Relaxed structures: SrB2S4

In SrB2S4, one S atom in 24 (site 2 of 4) was replaced by N, Cl or Bi. All runs used one cell of 42 atoms, in which the atoms and the lattice relaxed.

SrB2S4 (Cc), relaxed in HSE06:
{"group": "Cc", "cell": {"a": 6.546, "b": 15.329, "c": 6.0, "beta": 109.08}, "sites": [["B", "4a", 0.0743, 0.4816, 0.8939], ["B", "4a", 0.3052, 0.135, 0.5761], ["S", "4a", 0.1056, 0.2186, 0.5218], ["S", "4a", 0.2578, 0.4934, 0.7079], ["S", "4a", 0.3213, 0.056, 0.8026], ["S", "4a", 0.4653, 0.1359, 0.3806], ["Sr", "4a", 0, 0.157, 0.0071]]}

SrB2S4 (Cc), relaxed in PBEsol:
{"group": "Cc", "cell": {"a": 6.431, "b": 15.088, "c": 5.964, "beta": 110.05}, "sites": [["B", "4a", 0.0786, 0.4808, 0.8969], ["B", "4a", 0.302, 0.1366, 0.5752], ["S", "4a", 0.0952, 0.2208, 0.5156], ["S", "4a", 0.2671, 0.4922, 0.7143], ["S", "4a", 0.3173, 0.0548, 0.8002], ["S", "4a", 0.4689, 0.1388, 0.3834], ["Sr", "4a", 0.0004, 0.1577, 0.0044]]}

SrB2S4 (Cc), relaxed in r2SCAN:
{"group": "Cc", "cell": {"a": 6.528, "b": 15.269, "c": 6.018, "beta": 109.6}, "sites": [["B", "4a", 0.0766, 0.4813, 0.896], ["B", "4a", 0.303, 0.1358, 0.5754], ["S", "4a", 0.1002, 0.219, 0.5182], ["S", "4a", 0.2613, 0.4921, 0.7112], ["S", "4a", 0.3196, 0.0555, 0.8003], ["S", "4a", 0.4679, 0.1373, 0.3849], ["Sr", "4a", 0.0009, 0.157, 0.004]]}

SrB2S4 (Cc), relaxed in r2SCAN+D4:
{"group": "Cc", "cell": {"a": 6.475, "b": 15.178, "c": 5.998, "beta": 110.01}, "sites": [["B", "4a", 0.0782, 0.4809, 0.8974], ["B", "4a", 0.3018, 0.1363, 0.5752], ["S", "4a", 0.0964, 0.2196, 0.516], ["S", "4a", 0.2646, 0.4913, 0.7136], ["S", "4a", 0.3178, 0.0548, 0.7989], ["S", "4a", 0.4699, 0.1384, 0.3871], ["Sr", "4a", 0.0008, 0.1573, 0.0017]]}

SrB2S4 (Cc), relaxed in HISS:
{"group": "Cc", "cell": {"a": 6.504, "b": 15.27, "c": 5.981, "beta": 109.07}, "sites": [["B", "4a", 0.0751, 0.4815, 0.8947], ["B", "4a", 0.3047, 0.135, 0.5764], ["S", "4a", 0.1038, 0.2182, 0.521], ["S", "4a", 0.2586, 0.4932, 0.7082], ["S", "4a", 0.322, 0.0561, 0.8034], ["S", "4a", 0.4658, 0.1357, 0.3817], ["Sr", "4a", 0.4995, 0.343, 0.5046]]}

N substituting for S (site 2 of 4) in SrB2S4 (Cc), 1 in 24, spin-polarized, relaxed in HSE06:
42
Lattice="-1.3421 -7.7617 -5.6234 -1.3713 7.7714 -5.6325 8.3841 -0.0157 -5.4164" pbc="T T T"
Sr 4.685 -2.415 -13.866
S 2.767 -0.11 -12.889
S 6.298 1.04 -12.01
B 1.181 -0.319 -11.856
Sr 3.656 2.403 -11.173
Sr 6.982 -5.193 -11.065
S 4.328 -3.214 -10.882
B 5.53 -1.926 -10.614
S 1.79 0.083 -10.09
S -1.199 -0.885 -9.473
S 5.181 -0.607 -9.425
S -0.419 2.078 -9.162
S 2.884 -5.733 -9.12
B 0.251 0.297 -9.01
B 6.799 0.166 -8.601
S 0.327 -4.356 -8.254
Sr 2.815 -2.352 -8.278
S 6.57 2.094 -8.246
S 3.674 3.296 -8.222
S 6.73 -4.403 -8.138
B 1.466 -5.709 -8.002
B -1.798 2.125 -8.01
B 4.837 2.046 -7.689
N 6.99 -0.456 -7.281
S 0.867 -0.027 -7.223
S 1.056 -6.963 -6.765
S 4.297 0.68 -6.674
S -1.404 -1.984 -6.267
B 5.899 -0.422 -6.274
S 1.842 5.639 -6.289
S 5.166 -2.225 -6.24
B -0.677 -0.205 -6.139
Sr 1.894 2.456 -5.572
S 2.54 -3.433 -5.417
S -0.759 4.371 -5.395
B 3.749 -2.163 -5.116
B 0.456 5.654 -5.122
S 6.5 0.039 -4.494
S -0.048 0.098 -4.356
S 3.445 -0.942 -3.854
B 4.915 0.232 -3.434
Sr 0.699 -2.196 -2.543

N substituting for S (site 2 of 4) in SrB2S4 (Cc), 1 in 24, spin-polarized, relaxed in PBEsol:
42
Lattice="-1.1182 -7.5501 -5.5437 -1.3402 7.59 -5.5484 8.3627 -0.1217 -5.5219" pbc="T T T"
Sr 4.923 -2.33 -13.729
S 2.963 -0.105 -12.75
S 6.39 0.739 -12.16
B 1.399 -0.308 -11.699
Sr 7.184 -5.306 -11.112
Sr 4.084 2.292 -11.018
S 4.492 -3.344 -10.897
B 5.707 -2.078 -10.589
S 2.019 0.124 -9.95
S 5.307 -0.727 -9.454
S -1.016 -0.763 -9.367
S 2.965 -5.651 -9.142
B 0.485 0.339 -8.863
S -0.136 2.161 -8.95
B 6.873 0.171 -8.64
S 6.401 2.085 -8.577
Sr 2.999 -2.422 -8.347
S 6.824 -4.395 -8.221
S 0.427 -4.249 -8.236
S 3.593 3.292 -8.197
B 1.573 -5.599 -7.995
B -1.613 2.099 -7.91
B 4.772 2.015 -7.765
N 7.091 -0.293 -7.27
S 1.075 -0.114 -7.1
S 1.203 -6.841 -6.718
S 4.339 0.659 -6.682
S 5.306 -2.217 -6.333
B 5.988 -0.35 -6.321
S 1.84 5.43 -6.172
S -1.154 -2.059 -6.086
B -0.493 -0.248 -6.045
S 2.85 -3.669 -5.637
Sr 1.879 2.425 -5.635
S -0.844 4.271 -5.31
B 3.892 -2.286 -5.195
B 0.423 5.499 -5.029
S 6.471 -0.006 -4.466
S 0.065 0.228 -4.284
S 3.456 -1.136 -3.896
B 4.849 0.136 -3.468
Sr 0.643 -1.948 -2.381

N substituting for S (site 2 of 4) in SrB2S4 (Cc), 1 in 24, spin-polarized, relaxed in r2SCAN:
42
Lattice="-1.2965 -7.7081 -5.6236 -1.3378 7.719 -5.6313 8.3929 -0.0226 -5.4769" pbc="T T T"
Sr 4.769 -2.398 -13.92
S 2.856 -0.122 -12.899
S 6.343 1.004 -12.095
B 1.264 -0.321 -11.863
Sr 3.749 2.386 -11.213
Sr 7.048 -5.184 -11.147
S 4.358 -3.217 -10.953
B 5.573 -1.945 -10.669
S 1.867 0.099 -10.092
S -1.14 -0.872 -9.482
S 5.228 -0.623 -9.477
S 2.933 -5.676 -9.13
S -0.349 2.097 -9.141
B 0.325 0.301 -9.005
B 6.849 0.165 -8.644
S 0.35 -4.311 -8.295
Sr 2.875 -2.359 -8.328
S 6.583 2.114 -8.306
S 3.676 3.294 -8.282
S 6.728 -4.38 -8.225
B 1.493 -5.66 -8.031
B -1.761 2.119 -8.023
B 4.847 2.052 -7.736
N 7.029 -0.432 -7.317
S 0.932 -0.055 -7.214
S 1.09 -6.924 -6.793
S 4.326 0.686 -6.708
S 5.208 -2.227 -6.267
B 5.946 -0.413 -6.312
S 1.872 5.573 -6.281
S -1.345 -2.005 -6.241
B -0.619 -0.211 -6.131
Sr 1.929 2.446 -5.612
S 2.557 -3.436 -5.472
S -0.766 4.332 -5.414
B 3.771 -2.168 -5.159
B 0.462 5.604 -5.13
S 6.524 0.055 -4.515
S -0.003 0.125 -4.344
S 3.453 -0.952 -3.89
B 4.928 0.226 -3.454
Sr 0.72 -2.188 -2.564

Cl substituting for S (site 2 of 4) in SrB2S4 (Cc), 1 in 24, spin-polarized, relaxed in HSE06:
42
Lattice="-1.1994 -7.566 -5.7755 -1.2281 7.5706 -5.7751 8.6129 -0.0167 -5.831" pbc="T T T"
Sr 5.034 -2.247 -14.289
S 3.077 -0.047 -13.21
S 6.59 0.829 -12.943
B 1.489 -0.28 -12.203
Sr 7.34 -5.103 -11.64
S 4.688 -3.198 -11.352
Sr 4.311 2.176 -11.277
B 5.879 -1.893 -11.182
S 2.036 0.027 -10.396
S 5.391 -7.402 -10.223
S 5.561 -0.567 -9.989
S -0.968 -1.055 -9.87
B 6.932 0.648 -9.922
S -0.241 1.961 -9.514
S 3.069 -5.485 -9.36
B 0.45 0.17 -9.373
B 3.778 -7.256 -9.238
S 6.59 2.224 -9.054
S 7.073 -4.178 -8.758
S 0.484 -4.161 -8.568
Sr 3.126 -2.377 -8.554
B -1.649 2.057 -8.394
S 3.769 3.164 -8.404
B 1.633 -5.48 -8.252
B 5.066 1.988 -8.063
S 1.029 -0.135 -7.571
Cl 7.747 -0.276 -7.098
S 1.258 -6.698 -6.978
S 4.657 0.627 -6.946
S 2.022 5.499 -6.582
B -0.53 -0.239 -6.509
S -1.277 -2.021 -6.433
S 5.507 -2.206 -6.264
B 6.117 -0.394 -6.195
S -0.506 4.056 -5.874
Sr 2.085 2.365 -5.789
S 2.776 -3.38 -5.63
B 0.599 5.393 -5.461
B 3.981 -2.125 -5.273
S -0.007 0.258 -4.718
S 3.557 -0.867 -4.056
Sr 1.085 -2.471 -2.977

Cl substituting for S (site 2 of 4) in SrB2S4 (Cc), 1 in 24, spin-polarized, relaxed in PBEsol:
42
Lattice="-1.0877 -7.4485 -5.6595 -1.1682 7.4742 -5.6755 8.5132 -0.0399 -5.829" pbc="T T T"
Sr 5.138 -2.165 -14.047
S 3.193 -0.028 -13.002
S 6.58 0.704 -12.804
B 1.588 -0.252 -12.024
Sr 7.283 -5.088 -11.539
S 4.69 -3.166 -11.209
Sr 4.389 2.198 -11.179
B 5.921 -1.892 -11.024
S 2.145 0.05 -10.222
S 5.474 -7.29 -10.098
S 5.586 -0.521 -9.876
B 6.962 0.679 -9.797
S -0.864 -1.048 -9.697
S 3.148 -5.366 -9.253
S -0.164 1.962 -9.341
B 0.556 0.175 -9.207
B 3.852 -7.137 -9.131
S 6.636 2.246 -8.905
S 6.929 -4.186 -8.669
S 0.558 -4.02 -8.498
Sr 3.192 -2.342 -8.451
S 3.774 3.175 -8.353
B 1.692 -5.349 -8.159
B -1.588 2.009 -8.225
B 5.057 1.987 -7.979
S 1.158 -0.137 -7.414
Cl 7.715 -0.344 -7.087
S 1.297 -6.573 -6.89
S 4.617 0.586 -6.917
S 2.004 5.407 -6.542
B -0.393 -0.258 -6.353
S 5.465 -2.231 -6.222
S -1.076 -2.061 -6.201
B 6.084 -0.426 -6.174
Sr 2.127 2.387 -5.768
S -0.518 3.941 -5.832
S 2.738 -3.407 -5.589
B 0.585 5.281 -5.408
B 3.931 -2.14 -5.232
S 0.125 0.321 -4.585
S 3.503 -0.848 -4.05
Sr 1.034 -2.452 -2.999

Cl substituting for S (site 2 of 4) in SrB2S4 (Cc), 1 in 24, spin-polarized, relaxed in r2SCAN:
42
Lattice="-1.1495 -7.5358 -5.7528 -1.1998 7.5548 -5.7667 8.6057 -0.0235 -5.872" pbc="T T T"
Sr 5.123 -2.217 -14.294
S 3.151 -0.048 -13.194
S 6.625 0.783 -12.976
B 1.552 -0.262 -12.19
Sr 7.357 -5.114 -11.689
S 4.707 -3.179 -11.373
Sr 4.38 2.197 -11.325
B 5.928 -1.898 -11.183
S 2.102 0.056 -10.38
S 5.453 -7.357 -10.227
S 5.612 -0.558 -9.995
S -0.912 -1.042 -9.858
B 6.981 0.672 -9.941
S -0.2 1.983 -9.48
S 3.127 -5.445 -9.353
B 0.513 0.185 -9.351
B 3.836 -7.223 -9.237
S 6.649 2.235 -9.025
S 7.026 -4.197 -8.775
S 0.53 -4.11 -8.587
Sr 3.195 -2.351 -8.566
B -1.63 2.051 -8.371
S 3.79 3.17 -8.446
B 1.67 -5.435 -8.259
B 5.085 1.996 -8.077
S 1.099 -0.138 -7.545
Cl 7.769 -0.328 -7.131
S 1.287 -6.662 -6.987
S 4.667 0.612 -6.982
S 2.025 5.477 -6.592
B -0.46 -0.242 -6.478
S -1.185 -2.044 -6.355
S 5.515 -2.226 -6.257
B 6.128 -0.41 -6.215
S -0.518 4.03 -5.88
Sr 2.126 2.381 -5.82
S 2.767 -3.391 -5.651
B 0.593 5.366 -5.474
B 3.968 -2.138 -5.283
S 0.057 0.294 -4.687
S 3.549 -0.858 -4.08
Sr 1.053 -2.443 -3.003

Cl substituting for S (site 2 of 4) in SrB2S4 (Cc), 1 in 24, spin-polarized, relaxed in r2SCAN+D4:
42
Lattice="-1.1246 -7.4967 -5.7123 -1.1665 7.5148 -5.7265 8.5496 -0.0186 -5.8629" pbc="T T T"
Sr 5.118 -2.226 -14.271
S 3.186 -0.056 -13.119
S 6.606 0.8 -12.914
B 1.586 -0.272 -12.12
Sr 7.333 -5.075 -11.664
S 4.679 -3.163 -11.347
Sr 4.369 2.178 -11.265
B 5.903 -1.891 -11.153
S 2.131 0.06 -10.314
S 5.454 -7.296 -10.175
S 5.587 -0.562 -9.955
B 6.952 0.67 -9.893
S -0.886 -1.019 -9.795
S -0.158 1.993 -9.414
S 3.141 -5.39 -9.288
B 0.545 0.194 -9.285
B 3.836 -7.169 -9.189
S 6.627 2.222 -8.958
S 6.971 -4.151 -8.76
S 0.538 -4.068 -8.535
Sr 3.227 -2.331 -8.523
S 3.757 3.141 -8.41
B -1.592 2.061 -8.314
B 1.678 -5.387 -8.207
B 5.051 1.969 -8.036
S 1.134 -0.133 -7.484
Cl 7.741 -0.34 -7.114
S 1.288 -6.632 -6.958
S 4.633 0.576 -6.958
S 2.032 5.432 -6.552
B -0.429 -0.238 -6.433
S -1.154 -2.035 -6.33
S 5.515 -2.242 -6.197
B 6.106 -0.419 -6.189
Sr 2.131 2.372 -5.79
S -0.515 4.009 -5.825
S 2.751 -3.375 -5.632
B 0.603 5.335 -5.43
B 3.952 -2.132 -5.253
S 0.085 0.287 -4.64
S 3.523 -0.836 -4.077
Sr 1.035 -2.416 -2.994

Bi substituting for S (site 2 of 4) in SrB2S4 (Cc), 1 in 24, spin-polarized, relaxed in HSE06:
42
Lattice="-1.3821 -7.6336 -5.8564 -1.1742 7.5928 -5.8471 8.6678 0.1141 -5.8232" pbc="T T T"
S 3.05 -0.128 -13.351
S 6.571 1.235 -12.956
S 7.116 -1.791 -12.603
B 1.49 -0.303 -12.274
S 4.673 -3.272 -11.632
B 5.769 -1.887 -11.394
Sr 4 2.251 -11.424
S 2.015 0.043 -10.457
S 5.194 -7.435 -10.364
S 5.482 -0.711 -10.052
S -1.063 -0.959 -10.005
B 7.025 0.352 -9.581
S -0.279 2.002 -9.614
B 0.39 0.21 -9.469
S 6.325 2.149 -9.39
B 3.649 -7.291 -9.286
S 3 -5.479 -9.348
S 7.231 -3.775 -8.825
Sr 6.308 5.243 -8.787
Sr 0.294 4.841 -8.727
Sr 3.073 -2.324 -8.645
S 3.646 3.289 -8.609
S 0.384 -4.203 -8.536
B -1.673 2.236 -8.474
B 4.893 2.062 -8.255
B 1.579 -5.485 -8.217
S 0.9 -0.089 -7.653
Bi 7.951 -0.256 -7.514
S 1.24 -6.683 -6.928
S 4.555 0.891 -6.921
B -0.716 -0.163 -6.652
S 2.203 5.536 -6.483
S 5.32 -2.034 -6.349
B 5.987 -0.23 -6.263
Sr -1.204 -4.846 -5.838
S 2.649 -3.266 -5.679
S -0.361 4.099 -5.739
Sr 2.043 2.2 -5.566
B 0.743 5.466 -5.413
B 3.844 -1.992 -5.301
S -0.131 0.087 -4.864
S 3.499 -0.741 -4.027

Bi substituting for S (site 2 of 4) in SrB2S4 (Cc), 1 in 24, spin-polarized, relaxed in PBEsol:
42
Lattice="-1.2958 -7.5053 -5.7796 -1.0864 7.4425 -5.7438 8.5657 0.1044 -5.8396" pbc="T T T"
S 3.188 -0.17 -13.171
S 6.563 1.251 -12.85
S 7.08 -1.782 -12.561
B 1.614 -0.338 -12.114
S 4.624 -3.259 -11.585
B 5.733 -1.88 -11.352
Sr 4.047 2.173 -11.31
S 5.28 -7.222 -10.264
S 2.113 0.027 -10.3
S 5.45 -0.691 -10.015
S -0.967 -0.967 -9.888
B 7.004 0.322 -9.51
S -0.195 1.978 -9.52
B 0.476 0.195 -9.344
S 6.344 2.127 -9.271
B 3.72 -7.126 -9.193
S 3.077 -5.318 -9.23
S 7.155 -3.603 -8.848
Sr 6.233 5.125 -8.801
Sr 0.423 4.733 -8.658
S 0.416 -4.093 -8.46
Sr 3.177 -2.273 -8.545
S 3.597 3.184 -8.533
B -1.574 2.251 -8.362
B 4.873 1.982 -8.181
B 1.622 -5.36 -8.129
Bi 7.941 -0.37 -7.475
S 0.983 -0.095 -7.532
S 1.263 -6.588 -6.868
S 4.515 0.743 -6.908
B -0.64 -0.157 -6.557
S 2.263 5.365 -6.394
S 5.398 -2.104 -6.183
B 5.993 -0.269 -6.199
Sr -1.192 -4.772 -5.803
S 2.627 -3.218 -5.678
S -0.332 3.951 -5.698
Sr 2.099 2.158 -5.528
B 0.774 5.313 -5.352
B 3.846 -1.987 -5.241
S -0.051 0.06 -4.765
S 3.482 -0.675 -4.035

Bi substituting for S (site 2 of 4) in SrB2S4 (Cc), 1 in 24, spin-polarized, relaxed in r2SCAN:
42
Lattice="-1.3314 -7.6044 -5.8631 -1.1665 7.5542 -5.8329 8.6485 0.0814 -5.8582" pbc="T T T"
S 3.104 -0.161 -13.353
S 6.577 1.173 -12.982
S 7.146 -1.851 -12.626
B 1.539 -0.317 -12.271
S 4.651 -3.287 -11.676
Sr 4.034 2.232 -11.47
B 5.776 -1.923 -11.435
S 5.262 -7.361 -10.384
S 2.054 0.038 -10.446
S 5.5 -0.732 -10.097
S -1.017 -0.985 -10.009
B 7.043 0.318 -9.6
S -0.261 1.986 -9.613
B 0.426 0.194 -9.459
S 6.349 2.129 -9.389
B 3.71 -7.25 -9.3
S 3.054 -5.438 -9.339
S 7.183 -3.807 -8.86
Sr 0.306 4.814 -8.757
Sr 6.303 5.203 -8.841
Sr 3.136 -2.32 -8.663
S 0.392 -4.201 -8.567
S 3.622 3.236 -8.632
B -1.662 2.211 -8.472
B 4.89 2.024 -8.278
B 1.605 -5.463 -8.234
S 0.944 -0.112 -7.644
Bi 7.97 -0.325 -7.536
S 4.555 0.828 -6.957
S 1.273 -6.662 -6.938
B -0.674 -0.18 -6.644
S 2.205 5.482 -6.487
S 5.373 -2.073 -6.296
B 6.009 -0.247 -6.263
Sr -1.223 -4.872 -5.845
S -0.375 4.053 -5.757
S 2.643 -3.252 -5.713
Sr 2.082 2.203 -5.604
B 0.734 5.414 -5.42
B 3.853 -2.001 -5.305
S -0.096 0.087 -4.853
S 3.505 -0.727 -4.053

Bi substituting for S (site 2 of 4) in SrB2S4 (Cc), 1 in 24, spin-polarized, relaxed in r2SCAN+D4:
42
Lattice="-1.2845 -7.5656 -5.8269 -1.1427 7.5185 -5.7968 8.5647 0.069 -5.8563" pbc="T T T"
S 3.139 -0.168 -13.282
S 6.538 1.131 -12.926
S 7.119 -1.884 -12.566
B 1.574 -0.323 -12.205
S 4.603 -3.287 -11.631
Sr 4.028 2.251 -11.464
B 5.74 -1.936 -11.385
S 2.093 0.04 -10.389
S 5.273 -7.309 -10.336
S 5.466 -0.743 -10.055
S -0.976 -0.98 -9.949
B 7.005 0.307 -9.566
S -0.228 1.981 -9.552
B 0.467 0.195 -9.404
S 6.318 2.119 -9.37
B 3.722 -7.203 -9.254
S 3.071 -5.392 -9.28
S 7.084 -3.822 -8.823
Sr 6.256 5.161 -8.833
Sr 0.321 4.795 -8.73
Sr 3.141 -2.323 -8.648
S 3.593 3.236 -8.63
S 0.386 -4.188 -8.537
B -1.629 2.188 -8.409
B 4.857 2.024 -8.265
B 1.608 -5.435 -8.194
S 0.986 -0.121 -7.594
Bi 7.928 -0.352 -7.512
S 1.284 -6.634 -6.899
S 4.522 0.842 -6.936
B -0.625 -0.2 -6.592
S 2.201 5.437 -6.449
S 5.342 -2.063 -6.275
B 5.97 -0.235 -6.246
Sr -1.22 -4.876 -5.804
S 2.607 -3.23 -5.714
S -0.392 4.026 -5.735
Sr 2.079 2.206 -5.592
B 0.724 5.379 -5.393
B 3.814 -1.983 -5.296
S -0.044 0.072 -4.805
S 3.469 -0.706 -4.049
